Relaxed structures from a DFT study of gaseous Hf(NMe2)(OH); name: (dimethylamido)(hydroxo)hafnium

They can include metastable forms and fragments. An ion may have rearranged or come apart. Learned potentials proposed many of the starting structures.

The neutral form of Hf(NMe2)(OH) (2 C, 7 H, 1 Hf, 1 N and 1 O atoms, singlet), relaxed in ωB97X-D3(BJ):
12
pbc="F F F"
Hf -1.633 -0.879 0.38
C 0.735 -0.805 -1.247
N 0.124 -0.073 -0.146
C 0.918 1.05 0.297
H 1.71 -1.222 -0.965
H 0.864 -0.172 -2.133
H 0.103 -1.655 -1.554
H 1.902 0.724 0.661
H 0.41 1.569 1.114
H 1.082 1.771 -0.515
O -2.941 -0.43 1.702
H -3.275 0.121 2.405

The cation of Hf(NMe2)(OH) (2 C, 7 H, 1 Hf, 1 N and 1 O atoms, charge +1, doublet), relaxed in ωB97X-D3(BJ):
12
pbc="F F F"
Hf -1.635 -1.094 0.195
C 0.776 -0.798 -1.259
N 0.03 -0.158 -0.162
C 0.705 1.014 0.393
H 1.75 -1.152 -0.914
H 0.906 -0.11 -2.097
H 0.237 -1.682 -1.653
H 1.684 0.732 0.791
H 0.106 1.438 1.199
H 0.844 1.772 -0.382
O -2.513 -0.235 1.584
H -2.888 0.274 2.306

The anion of Hf(NMe2)(OH) (2 C, 7 H, 1 Hf, 1 N and 1 O atoms, charge -1, doublet), relaxed in ωB97X-D3(BJ):
12
pbc="F F F"
Hf 0.093 -1.842 0.536
C -0.278 1.319 0.442
N 0.044 0.089 -0.224
C 0.375 0.276 -1.614
H -0.521 1.125 1.493
H 0.56 2.039 0.422
H -1.148 1.827 -0.013
H 1.254 0.929 -1.753
H 0.613 -0.69 -2.082
H -0.459 0.717 -2.188
O -0.306 -2.421 2.395
H -0.226 -3.366 2.586
